Relaxed structures from a DFT study of these cases:
- an O vacancy with added NH near the interface of amorphous SiO2 on amorphous InGaZnO4
- an O vacancy near the interface of amorphous SiO2 on amorphous InGaZnO4

They can include metastable forms and reference structures, such as a clean host or a free molecule. Learned potentials proposed many of the starting structures, and made any amorphous part.

A periodic cell (Ga20HIn20NO149Si35Zn20, charge +1, net moment 1 μB), relaxed in r2SCAN:
246
Lattice="11 0 0 0 11 0 0 0 26.3236" pbc="T T T"
O 6.859 4.554 0.002
Si 9.304 10.092 0.099
O 4.72 10.296 0.099
O 7.61 9.985 0.175
O 9.758 0.561 0.437
O 6.705 1.907 0.42
O 1.542 7.492 0.517
Zn 8.827 2.151 0.604
O 4.62 3.774 0.583
Zn 0.462 5.798 0.551
Ga 6.262 0.17 0.727
O 2.142 2.524 0.722
O 2.063 10.432 0.823
In 5.394 5.815 0.936
O 9.563 6.038 0.995
O 6.65 7.473 1.152
O 9.992 9.054 1.17
In 8.64 7.574 1.908
Ga 0.903 8.758 1.884
Zn 3.002 3.894 1.971
O 9.045 3.29 2.137
In 1.889 1.034 2.188
O 1.081 4.775 2.181
O 6.037 10.821 2.494
O 4.29 5.446 2.689
Zn 4.594 9.42 2.662
Ga 10.682 3.672 2.828
O 2.68 8.488 2.829
O 10.94 7.528 3.095
O 5.976 2.896 3.155
O 0.699 10.271 3.168
O 0.449 2.075 3.304
O 3.496 10.958 3.337
O 3.144 2.537 3.422
Zn 7.84 2.587 3.431
Zn 3.654 7.032 3.735
O 8.138 8.569 3.661
Ga 5.555 4.562 3.791
Zn 7.437 10.341 3.807
O 7.007 5.7 3.908
Zn 0.819 5.962 3.854
In 5.025 1.25 4.013
Ga 2.237 9.869 4.144
O 8.533 0.919 4.152
O 5.104 8.285 4.235
O 10.321 4.638 4.432
In 10.611 0.654 4.596
Zn 6.82 7.476 4.835
In 9.947 8.241 4.79
O 2.394 6.215 4.96
Ga 2.503 2.212 5.138
O 6.226 10.945 5.269
O 1.678 0.566 5.421
O 4.764 4.617 5.445
In 8.38 5.008 5.384
O 7.298 3.219 5.545
O 2.614 9.078 5.721
O 10.084 10.006 5.765
O 4.171 1.831 5.926
O 8.609 7.01 5.895
Zn 5.047 9.412 5.912
O 1.782 3.628 6.078
O 10.118 1.935 6.227
Zn 10.847 3.737 6.19
O 0.207 7.18 6.155
In 7.937 1.269 6.268
Ga 3.11 4.955 6.252
Ga 1.956 7.556 6.507
Ga 5.624 3.558 6.756
O 6.192 8.004 6.862
O 9.493 4.825 7.283
In 2.052 10.553 7.287
O 3.157 6.444 7.414
O 6.157 1.889 7.534
Ga 9.983 6.713 7.49
O 4.251 10.17 7.55
Ga 4.555 0.993 7.696
O 6.58 4.954 7.656
Zn 9.908 9.998 7.685
O 3.92 3.954 7.772
O 7.902 10.69 7.797
Ga 7.444 8.83 7.925
Zn 5.312 6.534 7.958
Zn 10.507 1.791 8.221
O 1.685 8.658 8.23
O 8.607 2.246 8.342
O 9.194 8.242 8.288
O 0.325 0.046 8.413
O 2.822 1.298 8.419
Ga 2.556 3.111 8.642
Ga 7.969 4.021 8.557
O 0.712 3.307 8.833
O 0.358 6.235 8.777
Ga 7.083 1.197 9.165
In 2.294 6.977 9.418
O 4.468 7.521 9.463
O 5.199 0.629 9.625
Ga 10.784 4.726 9.618
O 6.837 8.871 9.671
In 4.803 9.553 9.71
O 6.804 3.093 9.842
O 8.94 4.914 9.891
Zn 0.99 9.602 9.935
O 3.366 3.115 10.412
Zn 5.216 3.813 10.662
O 2.914 10.077 10.718
O 7.822 0.532 10.752
O 3.254 5.763 10.834
In 8.451 9.446 10.832
O 10.392 10.196 10.839
In 3.204 1.09 10.889
O 6.164 5.634 10.889
O 1.386 8.01 11.142
O 0.46 4.943 11.342
Ga 7.975 5.714 11.316
Ga 4.76 6.744 11.257
O 9.871 2.391 11.389
In 7.831 2.472 11.599
Zn 2.306 4.283 11.58
O 8.953 7.234 11.675
Ga 10.665 0.775 11.755
O 1.343 1.524 11.919
O 4.772 8.47 12.022
O 5.787 2.521 12.261
In 0.143 6.868 12.366
Zn 10.481 3.78 12.589
N 7.88 4.385 12.681
In 2.692 8.874 12.726
O 7.591 9.41 12.744
O 3.657 1.184 13.007
O 4.459 5.879 13.284
O 9.97 0.031 13.384
Si 5.172 1.545 13.442
O 5.98 0.128 13.489
O 2.406 4.16 13.515
O 2.049 6.855 13.518
Ga 5.773 9.212 13.466
Zn 7.964 0.119 13.596
Zn 8.513 7.894 13.556
O 10.179 5.441 13.673
O 10.39 8.355 13.71
O 1.383 10.124 13.772
In 1.923 1.989 13.943
Si 2.971 5.616 14.026
H 5.186 5.82 13.963
Si 10.847 9.85 14.147
O 8.246 1.952 14.205
O 10.883 2.68 14.165
In 6.846 3.679 14.458
O 6.72 7.91 14.525
O 4.111 9.233 14.467
O 5.308 2.4 14.785
Si 9.57 2.43 15.053
O 6.178 5.433 15.219
Si 9.742 5.382 15.221
O 8.994 3.932 15.522
O 8.614 6.529 15.484
O 3.271 5.643 15.607
Si 6.979 6.75 15.631
O 10.352 9.987 15.701
O 2.175 1.982 15.917
Si 4.106 9.682 16.046
O 0.023 5.519 16.16
O 5.431 10.597 16.233
O 9.861 1.499 16.318
O 2.788 10.484 16.502
O 7.937 10.777 16.557
Si 9.546 10.948 16.715
O 4.29 8.42 17.026
Si 2.497 0.978 17.109
O 4.445 3.749 17.062
Si 3.527 5.068 17.099
O 6.628 7.199 17.126
Si 6.518 0.188 17.258
O 6.333 1.8 17.394
O 2.048 4.804 17.727
Si 0.548 5.412 17.684
Si 5.223 7.448 17.91
O 3.805 1.403 17.989
Si 4.969 2.517 17.957
O 4.349 6.101 18.045
O 1.281 0.936 18.169
O 10.001 10.666 18.225
O 0.548 6.927 18.261
O 10.519 4.482 18.517
O 6.392 10.545 18.737
Si 10.978 0.668 19.059
O 10.087 1.997 19.312
O 5.705 8.075 19.327
O 5.341 3.064 19.436
O 2.566 8.074 19.588
Si 1.116 7.354 19.706
Si 10.319 3.51 19.799
Si 5.811 9.603 19.911
O 4.279 9.935 20.334
O 3.116 4.025 20.438
O 0.395 0.015 20.461
O 0.128 8.386 20.463
O 1.29 6.006 20.569
O 0.651 3.486 20.699
Si 4.691 3.826 20.691
O 9.077 4.04 20.71
O 5.299 5.318 20.885
Si 3.3 8.768 20.868
Si 1.758 4.564 21.102
Si 0.602 9.683 21.334
O 6.671 9.77 21.258
O 4.043 7.601 21.72
O 2.152 9.469 21.759
O 4.919 2.974 22.041
Si 5.022 6.371 22.082
Si 8.79 3.929 22.3
O 6.473 6.954 22.438
O 7.5 3.008 22.564
O 1.913 4.716 22.695
O 10.782 9.82 22.693
Si 6.707 10.345 22.794
O 6.027 0.809 22.904
O 8.89 8.02 22.852
Si 6.066 2.407 23.024
O 10.136 3.391 23.01
O 8.523 5.385 23.02
O 8.289 10.584 23.102
Si 7.849 6.86 23.235
O 4.374 5.538 23.341
Si 9.404 9.466 23.409
O 6.042 9.342 23.849
Si 2.916 5.049 23.902
O 5.732 2.877 24.54
Si 10.553 3.421 24.58
O 2.361 6.337 24.733
O 0.722 2.334 24.821
O 2.957 3.684 24.786
O 7.579 6.908 24.844
O 9.683 9.43 24.992
O 2.974 0.915 25.141
O 2.817 9.085 25.083
O 10.894 4.914 25.167
O 9.114 3.162 25.328
Si 2.229 2.364 25.43
In 6.187 8.445 25.648
In 8.697 5.252 25.658
Si 2.745 7.574 25.712
Si 3.127 10.469 25.911
Si 5.922 3.22 26.108
O 4.299 7.289 26.196

A periodic cell (Ga20HIn20NO149Si35Zn20, charge +2), relaxed in r2SCAN:
246
Lattice="11 0 0 0 11 0 0 0 26.3236" pbc="T T T"
Si 9.301 10.091 0.101
O 4.705 10.283 0.125
O 7.608 9.983 0.177
O 6.707 1.904 0.43
O 9.755 0.554 0.48
Zn 0.459 5.793 0.537
O 1.539 7.484 0.517
Zn 8.824 2.148 0.59
O 4.625 3.768 0.588
Ga 6.257 0.165 0.722
O 2.139 2.518 0.724
O 2.044 10.416 0.825
In 5.392 5.811 0.922
O 9.556 6.02 0.994
O 6.637 7.477 1.152
O 9.989 9.044 1.166
In 8.628 7.566 1.889
Ga 0.9 8.759 1.866
Zn 3.009 3.886 1.958
O 9.054 3.278 2.135
In 1.88 1.029 2.181
O 1.084 4.771 2.174
O 6.03 10.827 2.495
Zn 4.584 9.421 2.635
O 4.288 5.449 2.685
Ga 10.691 3.67 2.822
O 2.68 8.484 2.825
O 10.947 7.528 3.093
O 5.974 2.899 3.164
O 0.69 10.265 3.175
O 0.456 2.077 3.321
O 3.485 10.955 3.334
O 3.144 2.537 3.424
Zn 7.833 2.586 3.408
O 8.136 8.566 3.65
Zn 3.657 7.03 3.728
Ga 5.547 4.568 3.787
Zn 0.831 5.962 3.828
Zn 7.434 10.335 3.788
O 7.002 5.702 3.908
In 5.013 1.249 4.003
O 8.527 0.924 4.136
Ga 2.234 9.855 4.136
O 5.102 8.295 4.233
O 10.326 4.636 4.428
In 10.607 0.644 4.59
Zn 6.818 7.481 4.823
In 9.945 8.239 4.777
O 2.39 6.215 4.962
Ga 2.491 2.205 5.133
O 6.234 10.948 5.261
O 1.659 0.563 5.434
O 4.759 4.614 5.445
In 8.386 5.011 5.365
O 7.298 3.225 5.556
O 2.612 9.079 5.722
O 10.025 10.012 5.755
O 4.157 1.814 5.925
O 8.609 7.01 5.895
Zn 5.043 9.412 5.907
O 1.778 3.618 6.091
In 7.92 1.258 6.239
O 10.103 1.928 6.234
Zn 10.842 3.733 6.178
O 0.202 7.206 6.17
Ga 3.106 4.947 6.251
Ga 1.961 7.549 6.491
Ga 5.625 3.562 6.752
O 6.192 8.008 6.862
O 9.491 4.825 7.274
In 2.055 10.548 7.288
O 3.162 6.444 7.412
O 6.148 1.887 7.525
Ga 9.977 6.715 7.49
O 4.257 10.164 7.551
Ga 4.545 0.99 7.69
O 6.566 4.954 7.669
Zn 9.903 9.991 7.671
O 3.916 3.947 7.776
O 7.883 10.7 7.797
Zn 5.305 6.539 7.947
Ga 7.438 8.832 7.93
Zn 10.502 1.784 8.22
O 1.695 8.663 8.241
O 8.607 2.25 8.343
O 9.188 8.246 8.299
O 0.313 0.036 8.416
O 2.817 1.288 8.432
Ga 7.974 4.028 8.534
Ga 2.548 3.105 8.639
O 0.703 3.297 8.848
O 0.357 6.233 8.786
Ga 7.08 1.16 9.112
In 2.305 6.97 9.409
O 4.483 7.499 9.481
O 5.205 0.619 9.628
Ga 10.782 4.726 9.621
O 6.842 8.883 9.68
In 4.8 9.54 9.728
O 6.8 3.084 9.831
O 8.934 4.919 9.87
Zn 0.984 9.586 9.931
O 3.354 3.115 10.418
Zn 5.2 3.812 10.635
O 7.834 0.514 10.707
O 2.908 10.073 10.729
O 3.232 5.75 10.84
In 8.469 9.403 10.846
In 3.193 1.087 10.888
O 10.401 10.172 10.862
O 6.16 5.598 10.962
O 1.384 7.997 11.133
Ga 7.983 5.678 11.323
Ga 4.746 6.724 11.29
O 9.845 2.326 11.406
O 0.391 4.898 11.383
In 7.804 2.413 11.564
Zn 2.26 4.276 11.582
O 8.932 7.219 11.69
Ga 10.688 0.731 11.809
O 1.339 1.522 11.928
O 4.779 8.475 12.015
O 5.825 2.578 12.293
In 0.149 6.864 12.369
Zn 10.225 3.832 12.593
N 8.109 4.299 12.652
In 2.699 8.869 12.73
O 7.599 9.434 12.753
O 3.667 1.26 12.995
O 4.445 5.923 13.275
O 9.97 0.008 13.421
O 5.979 0.149 13.465
Si 5.182 1.571 13.461
O 2.416 4.181 13.514
O 2.035 6.864 13.524
Ga 5.771 9.226 13.463
Zn 8.507 7.906 13.571
Zn 7.964 0.096 13.707
O 10.151 5.462 13.706
O 10.384 8.333 13.718
O 1.38 10.099 13.764
In 1.914 2.063 13.941
H 5.195 5.821 13.935
Si 2.972 5.633 14.033
O 10.857 2.716 14.117
O 8.256 1.934 14.239
Si 10.855 9.822 14.173
In 6.903 3.677 14.415
O 6.735 7.947 14.544
O 4.119 9.25 14.458
O 5.346 2.422 14.798
Si 9.591 2.425 15.063
O 6.205 5.447 15.094
Si 9.726 5.384 15.274
O 8.602 6.529 15.524
O 9 3.922 15.552
O 3.284 5.653 15.609
Si 6.965 6.752 15.62
O 10.364 9.951 15.724
O 2.165 2.009 15.911
Si 4.116 9.702 16.042
O 0.029 5.534 16.168
O 5.451 10.605 16.219
O 9.925 1.48 16.303
O 2.801 10.515 16.478
O 7.956 10.8 16.532
Si 9.569 10.941 16.723
O 4.289 8.438 17.019
Si 2.499 1.001 17.101
O 4.474 3.775 17.063
Si 3.52 5.068 17.105
O 6.576 7.134 17.116
Si 6.534 0.197 17.253
O 6.344 1.806 17.397
O 2.04 4.774 17.713
Si 0.556 5.418 17.697
Si 5.193 7.449 17.917
O 3.809 1.429 17.972
Si 4.983 2.533 17.957
O 4.295 6.121 18.066
O 1.284 0.941 18.16
O 10.002 10.675 18.238
O 0.585 6.935 18.261
O 10.509 4.505 18.521
O 6.416 10.539 18.724
Si 10.986 0.683 19.064
O 10.093 2.013 19.303
O 5.709 8.081 19.316
O 5.351 3.072 19.438
O 2.59 8.091 19.595
Si 1.142 7.367 19.712
Si 10.314 3.524 19.801
Si 5.828 9.606 19.906
O 4.3 9.951 20.334
O 3.116 4.02 20.427
O 0.408 0.034 20.464
O 0.149 8.402 20.46
O 1.311 6.018 20.573
O 0.647 3.502 20.697
Si 4.691 3.833 20.691
O 9.071 4.048 20.713
O 5.289 5.329 20.887
Si 3.317 8.789 20.877
Si 1.766 4.568 21.099
Si 0.617 9.699 21.334
O 6.69 9.763 21.253
O 4.057 7.621 21.733
O 2.167 9.492 21.762
O 4.915 2.986 22.045
Si 5.026 6.38 22.088
Si 8.789 3.933 22.303
O 6.482 6.952 22.441
O 7.495 3.02 22.572
O 1.923 4.708 22.692
O 10.789 9.831 22.69
Si 6.712 10.349 22.785
O 6.029 0.811 22.88
O 8.9 8.026 22.86
Si 6.063 2.407 23.018
O 10.135 3.384 23.007
O 8.535 5.387 23.04
O 8.291 10.59 23.104
Si 7.858 6.866 23.237
O 4.379 5.548 23.35
Si 9.412 9.477 23.406
O 6.04 9.355 23.848
Si 2.923 5.043 23.901
O 5.727 2.856 24.544
Si 10.556 3.411 24.573
O 2.355 6.323 24.739
O 0.724 2.325 24.821
O 2.962 3.678 24.79
O 7.584 6.917 24.849
O 9.693 9.452 24.991
O 2.811 9.078 25.084
O 2.973 0.905 25.153
O 10.89 4.905 25.163
O 9.118 3.15 25.326
Si 2.232 2.358 25.428
In 8.697 5.248 25.637
In 6.182 8.441 25.636
Si 2.742 7.564 25.707
Si 3.116 10.457 25.915
Si 5.923 3.213 26.104
O 4.296 7.285 26.192
O 6.861 4.548 26.317

A periodic cell (Ga20HIn20NO149Si35Zn20, charge +2), relaxed in r2SCAN:
246
Lattice="11 0 0 0 11 0 0 0 26.3236" pbc="T T T"
Si 9.329 10.105 0.122
O 4.753 10.282 0.108
O 7.638 9.982 0.204
O 6.734 1.907 0.372
O 9.773 0.567 0.512
O 1.579 7.478 0.518
Zn 8.843 2.168 0.6
O 4.669 3.757 0.569
Zn 0.472 5.798 0.586
Ga 6.291 0.178 0.727
O 2.186 2.509 0.748
O 2.09 10.417 0.819
In 5.43 5.801 0.907
O 9.561 6.021 1.008
O 6.652 7.483 1.161
O 10.028 9.043 1.167
In 8.644 7.589 1.882
Ga 0.946 8.75 1.872
Zn 3.037 3.887 1.969
In 1.895 1.011 2.197
O 9.077 3.236 2.195
O 1.096 4.743 2.199
O 6.067 10.836 2.501
Zn 4.628 9.415 2.649
O 4.33 5.425 2.678
O 2.743 8.478 2.825
Ga 10.723 3.627 2.863
O 0.008 7.5 3.084
O 6.039 2.873 3.189
O 0.75 10.267 3.153
O 3.516 10.96 3.329
O 0.497 2.047 3.377
Zn 7.885 2.486 3.467
O 3.184 2.575 3.472
Zn 3.701 7.016 3.724
O 8.196 8.582 3.667
Ga 5.575 4.54 3.79
Zn 7.417 10.314 3.847
O 7.035 5.659 3.914
Zn 0.848 5.927 3.872
In 5.033 1.247 4.004
Ga 2.27 9.846 4.141
O 5.169 8.263 4.23
O 8.574 0.844 4.253
O 10.396 4.549 4.499
In 10.663 0.618 4.669
Zn 6.869 7.448 4.833
In 10.001 8.187 4.778
O 2.447 6.171 4.95
Ga 2.563 2.236 5.179
In 8.437 4.96 5.346
O 6.181 10.937 5.28
O 1.767 0.59 5.439
O 4.801 4.614 5.469
O 7.308 3.184 5.627
O 2.703 9.04 5.704
O 8.615 6.982 5.836
O 10.601 9.847 5.772
Zn 5.04 9.371 5.931
O 4.265 1.919 5.959
O 0.237 7.017 6.123
O 10.105 1.868 6.333
O 1.877 3.585 6.304
Zn 10.874 3.665 6.306
Ga 3.177 4.988 6.275
In 7.911 1.236 6.359
Ga 1.959 7.538 6.487
Ga 5.658 3.518 6.745
O 6.225 7.98 6.872
O 9.461 4.787 7.266
In 2.034 10.5 7.262
O 3.22 6.463 7.407
Ga 10.052 6.615 7.515
O 8.161 10.499 7.491
O 6.156 1.86 7.65
Zn 10.028 9.833 7.621
O 4.274 10.167 7.576
Ga 4.535 0.987 7.683
O 6.531 4.919 7.752
O 3.996 3.948 7.934
Ga 7.534 8.794 7.888
Zn 5.352 6.608 8.021
O 1.625 8.606 8.162
O 2.777 1.282 8.315
Zn 10.366 1.666 8.328
O 9.245 8.106 8.287
O 8.496 2.25 8.511
Ga 2.406 3.085 8.476
O 0.329 10.99 8.455
Ga 7.968 4.064 8.618
O 0.566 3.225 8.786
O 0.471 6.122 8.759
Ga 6.866 1.501 9.435
In 2.348 6.986 9.402
O 4.443 7.596 9.49
O 6.872 9.071 9.603
O 5.084 0.705 9.712
Ga 10.835 4.679 9.671
O 9 5.009 9.838
In 4.802 9.604 9.755
Zn 4.859 4.197 9.878
Zn 0.881 9.62 9.924
O 6.61 3.288 10.049
O 3.115 3.108 10.308
O 2.793 10.09 10.614
O 3.454 5.618 10.661
O 6.29 5.981 10.694
In 3.046 1.117 10.757
O 10.255 10.297 10.794
In 8.352 9.542 10.942
O 7.638 0.715 10.955
O 1.372 8.019 11.069
Ga 8.033 5.898 11.179
O 9.582 2.463 11.434
O 0.486 4.896 11.406
Ga 4.794 6.791 11.37
Zn 2.377 4.3 11.664
O 9.015 7.381 11.659
Ga 10.45 0.862 11.756
O 1.181 1.473 11.846
In 7.493 2.623 12.002
O 4.761 8.647 11.951
In 0.15 6.928 12.337
N 8.179 4.58 12.545
Zn 10.191 3.903 12.583
In 2.697 9.088 12.643
O 5.522 2.632 12.745
O 3.519 0.825 12.833
O 7.579 9.444 12.877
O 4.547 6.172 13.173
O 9.887 0.015 13.385
H 7.791 4.82 13.464
O 2.056 7.096 13.491
Ga 5.73 9.155 13.505
O 5.911 0.082 13.603
Si 4.892 1.327 13.56
O 2.785 4.383 13.575
Zn 8.51 7.893 13.611
O 10.352 5.49 13.706
O 10.413 8.37 13.724
Zn 7.881 0.146 13.828
O 1.318 10.241 13.81
In 1.683 1.473 13.905
Si 3.124 5.975 13.931
O 10.788 2.641 13.984
O 8.161 2.026 14.103
Si 10.773 9.872 14.168
O 6.596 7.739 14.414
In 4.899 3.956 14.464
O 4.044 9.237 14.479
O 4.479 2.007 14.95
Si 9.477 2.499 14.956
O 6.491 5.06 14.969
Si 9.771 5.434 15.23
O 8.575 6.552 15.325
Si 6.9 6.523 15.447
O 9.16 3.984 15.539
O 3.482 5.87 15.549
O 10.311 9.999 15.721
O 1.823 1.876 15.852
Si 4.058 9.67 16.064
O 9.803 1.529 16.2
O 10.984 5.786 16.195
O 5.399 10.544 16.274
O 7.882 10.838 16.442
O 2.761 10.505 16.516
Si 9.493 0.018 16.676
O 4.446 3.891 16.845
O 6.476 6.924 16.943
O 4.248 8.393 17.02
Si 2.37 0.997 17.072
Si 3.505 5.224 17.058
Si 6.487 0.234 17.22
O 6.232 1.84 17.278
O 2.023 4.876 17.572
Si 0.531 5.524 17.681
Si 4.903 2.618 17.811
O 3.661 1.607 17.86
Si 5.23 7.425 17.856
O 4.281 6.136 18.134
O 1.236 0.891 18.213
O 9.883 10.76 18.206
O 0.602 6.997 18.329
O 10.544 4.557 18.51
O 6.47 10.648 18.726
Si 10.894 0.707 19.069
O 5.859 8.123 19.177
O 10.056 2.076 19.285
O 5.279 3.232 19.257
O 2.618 8.089 19.632
Si 10.327 3.577 19.785
Si 1.167 7.387 19.779
Si 5.905 9.624 19.847
O 4.365 9.942 20.248
O 3.121 4.054 20.432
O 0.265 0.053 20.485
O 0.187 8.424 20.529
Si 4.71 3.902 20.608
O 1.318 6.032 20.63
O 0.665 3.506 20.673
O 9.117 4.127 20.729
O 5.288 5.401 20.837
Si 3.36 8.842 20.866
Si 1.769 4.569 21.12
O 6.733 9.748 21.219
Si 0.637 9.754 21.356
O 4.109 7.696 21.75
O 2.221 9.628 21.7
O 5.032 3.002 21.908
Si 5.043 6.415 22.076
Si 8.847 3.971 22.318
O 6.511 6.944 22.451
O 7.569 3.036 22.573
O 1.922 4.666 22.716
Si 6.773 10.361 22.745
O 6.085 0.826 22.814
O 10.872 9.833 22.754
O 8.935 8.049 22.862
Si 6.119 2.424 22.955
O 10.192 3.422 23.022
O 8.355 10.613 23.044
O 8.575 5.413 23.079
O 4.379 5.546 23.303
Si 7.888 6.896 23.251
Si 9.457 9.498 23.411
O 6.12 9.382 23.834
Si 2.938 5.045 23.898
O 5.735 2.867 24.476
Si 10.603 3.43 24.593
O 2.383 6.341 24.713
O 0.764 2.338 24.844
O 2.995 3.694 24.81
O 7.616 6.956 24.861
O 9.697 9.483 25
O 2.851 9.082 25.079
O 3.017 0.916 25.157
O 10.935 4.922 25.191
O 9.164 3.165 25.338
Si 2.274 2.365 25.447
In 8.733 5.269 25.626
In 6.205 8.466 25.636
Si 2.774 7.566 25.7
Si 3.158 10.462 25.912
Si 5.948 3.216 26.044
O 6.881 4.556 26.247
O 4.331 7.277 26.174

A periodic cell (Ga20HIn20NO149Si35Zn20, charge +3, net moment 1 μB), relaxed in r2SCAN:
246
Lattice="11 0 0 0 11 0 0 0 26.3236" pbc="T T T"
Si 9.286 10.089 0.095
O 7.598 9.983 0.171
O 4.696 10.271 0.153
O 6.712 1.903 0.43
O 9.733 0.553 0.501
Zn 0.462 5.791 0.535
O 1.54 7.478 0.513
Zn 8.816 2.156 0.61
O 4.635 3.772 0.585
Ga 6.252 0.166 0.722
O 2.158 2.521 0.727
O 2.027 10.409 0.826
In 5.4 5.81 0.908
O 9.55 5.998 0.992
O 6.64 7.478 1.149
O 9.982 9.046 1.159
In 8.628 7.558 1.886
Ga 0.909 8.765 1.854
Zn 3.019 3.892 1.959
In 1.882 1.033 2.179
O 9.046 3.264 2.167
O 1.084 4.773 2.175
O 6.036 10.84 2.501
Zn 4.584 9.429 2.61
O 4.297 5.457 2.679
Ga 10.7 3.677 2.834
O 2.69 8.488 2.819
O 10.945 7.531 3.077
O 5.974 2.914 3.162
O 0.693 10.26 3.184
O 0.442 2.068 3.304
O 3.487 10.964 3.325
O 3.139 2.548 3.436
Zn 7.826 2.606 3.466
O 8.141 8.578 3.643
Zn 3.669 7.038 3.719
Ga 5.555 4.586 3.784
Zn 0.837 5.975 3.825
Zn 7.432 10.338 3.789
O 7.017 5.71 3.914
In 5.011 1.262 3.99
Ga 2.245 9.855 4.13
O 8.516 0.925 4.152
O 5.112 8.312 4.229
O 10.334 4.64 4.438
In 10.619 0.646 4.595
Zn 6.828 7.489 4.825
In 9.955 8.254 4.764
O 2.402 6.221 4.954
Ga 2.509 2.215 5.152
O 6.244 10.957 5.256
O 1.671 0.575 5.439
O 4.778 4.631 5.448
In 8.392 5.021 5.385
O 7.32 3.222 5.542
O 2.634 9.087 5.719
O 10.017 10.023 5.755
O 4.184 1.829 5.929
O 8.622 7.022 5.889
Zn 5.036 9.404 5.907
O 1.794 3.622 6.122
O 10.111 1.941 6.228
Zn 10.854 3.751 6.188
Ga 3.12 4.965 6.247
O 0.212 7.218 6.15
In 7.937 1.267 6.269
Ga 1.967 7.558 6.484
Ga 5.635 3.572 6.753
O 6.198 8.012 6.863
O 9.502 4.833 7.293
In 2.07 10.556 7.289
O 3.164 6.457 7.409
O 6.171 1.91 7.542
Ga 9.985 6.731 7.474
O 4.275 10.185 7.536
Ga 4.565 1.007 7.703
O 6.588 4.946 7.686
Zn 9.909 9.989 7.674
O 3.935 3.966 7.776
O 7.885 10.703 7.808
Ga 7.442 8.833 7.944
Zn 5.31 6.548 7.953
Zn 10.518 1.791 8.208
O 1.681 8.681 8.235
O 9.195 8.249 8.294
O 0.319 0.045 8.412
O 2.821 1.306 8.425
O 8.625 2.249 8.357
Ga 2.552 3.129 8.615
Ga 7.979 4.013 8.571
O 0.363 6.251 8.765
O 0.707 3.299 8.858
Ga 7.099 1.162 9.135
In 2.297 7 9.406
O 4.473 7.535 9.463
O 5.208 0.634 9.618
Ga 10.799 4.749 9.608
O 6.847 8.86 9.694
In 4.814 9.563 9.742
O 6.837 3.08 9.904
O 8.951 4.904 9.908
Zn 0.955 9.608 9.935
O 3.368 3.123 10.4
Zn 5.21 3.822 10.622
O 7.813 0.486 10.72
O 2.89 10.088 10.71
In 3.122 1.103 10.846
O 3.249 5.769 10.803
O 6.162 5.633 10.912
In 8.448 9.427 10.884
O 10.38 10.231 10.867
O 1.366 8.026 11.138
O 0.463 4.955 11.342
Ga 7.974 5.74 11.258
Ga 4.746 6.751 11.258
O 9.748 2.417 11.542
Zn 2.322 4.298 11.575
In 7.736 2.325 11.67
O 8.933 7.239 11.699
Ga 10.618 0.788 11.824
O 1.275 1.593 11.918
O 4.771 8.491 12.002
O 5.794 2.579 12.347
In 0.146 6.875 12.382
Zn 10.576 3.788 12.619
In 2.683 8.899 12.723
N 7.827 4.473 12.78
O 7.607 9.419 12.809
O 3.63 1.187 12.944
O 4.435 5.898 13.239
O 9.935 0.04 13.446
Si 5.128 1.521 13.44
O 5.98 0.137 13.456
O 2.388 4.172 13.51
O 2.041 6.868 13.518
Ga 5.761 9.208 13.461
Zn 8.52 7.894 13.608
O 10.129 5.44 13.667
O 10.399 8.366 13.717
O 1.37 10.169 13.749
Zn 7.945 0.054 13.835
H 5.196 5.77 13.869
In 1.929 1.986 13.956
Si 2.967 5.627 14.021
O 8.229 1.97 14.235
O 10.89 2.696 14.196
Si 10.852 9.858 14.172
O 4.096 9.257 14.442
O 6.681 7.916 14.547
In 6.791 3.516 14.733
O 5.181 2.313 14.826
Si 9.582 2.444 15.079
O 6.229 5.405 15.055
Si 9.727 5.391 15.231
O 8.601 6.547 15.47
O 8.975 3.937 15.551
O 3.307 5.638 15.592
Si 6.958 6.727 15.605
O 10.38 9.981 15.731
O 2.162 1.973 15.923
Si 4.106 9.678 16.034
O 0.013 5.524 16.152
O 5.439 10.59 16.204
O 9.864 1.5 16.328
O 2.796 10.479 16.503
O 7.94 10.795 16.467
Si 9.554 10.947 16.725
O 4.49 3.77 17.05
O 4.315 8.4 16.98
Si 2.489 0.968 17.117
Si 3.515 5.058 17.096
O 6.578 7.053 17.114
Si 6.524 0.189 17.226
O 6.336 1.812 17.341
O 2.032 4.75 17.681
Si 0.549 5.404 17.68
Si 5.199 7.42 17.907
O 3.804 1.415 17.978
Si 4.972 2.52 17.956
O 4.28 6.106 18.067
O 1.264 0.906 18.163
O 0.594 6.92 18.244
O 9.954 10.68 18.245
O 10.507 4.494 18.513
O 6.431 10.551 18.702
Si 10.961 0.671 19.073
O 10.084 2.011 19.307
O 5.731 8.082 19.284
O 5.362 3.054 19.429
O 2.598 8.087 19.569
Si 1.155 7.354 19.694
Si 10.315 3.523 19.801
Si 5.838 9.606 19.882
O 4.307 9.948 20.294
O 3.122 3.988 20.415
O 0.376 0.016 20.469
O 1.34 6.003 20.55
O 0.162 8.381 20.451
O 0.649 3.495 20.693
Si 4.698 3.819 20.683
O 9.08 4.055 20.722
Si 3.326 8.787 20.849
O 5.285 5.32 20.867
Si 1.778 4.554 21.087
O 6.691 9.764 21.233
Si 0.622 9.68 21.328
O 4.075 7.625 21.705
O 2.18 9.493 21.736
O 4.93 2.979 22.039
Si 5.031 6.376 22.067
Si 8.797 3.926 22.309
O 6.494 6.936 22.419
O 7.507 3.01 22.576
O 1.933 4.699 22.682
O 10.812 9.797 22.696
Si 6.722 10.342 22.768
O 6.038 0.803 22.88
O 8.908 8.013 22.861
Si 6.072 2.398 23.015
O 10.139 3.372 23.017
O 8.539 5.374 23.067
O 8.305 10.58 23.074
Si 7.858 6.861 23.233
O 4.383 5.552 23.335
Si 9.421 9.467 23.395
O 6.055 9.346 23.834
Si 2.932 5.039 23.889
O 5.734 2.851 24.541
Si 10.571 3.398 24.578
O 2.358 6.314 24.734
O 0.74 2.32 24.831
O 2.975 3.675 24.784
O 7.575 6.917 24.844
O 9.687 9.466 24.986
O 2.811 9.074 25.085
O 2.986 0.9 25.165
O 10.892 4.902 25.16
Si 2.251 2.357 25.43
O 9.142 3.139 25.352
In 8.699 5.25 25.609
In 6.179 8.438 25.625
Si 2.744 7.557 25.7
Si 3.111 10.45 25.921
Si 5.931 3.212 26.098
O 4.3 7.281 26.184
O 6.876 4.542 26.314
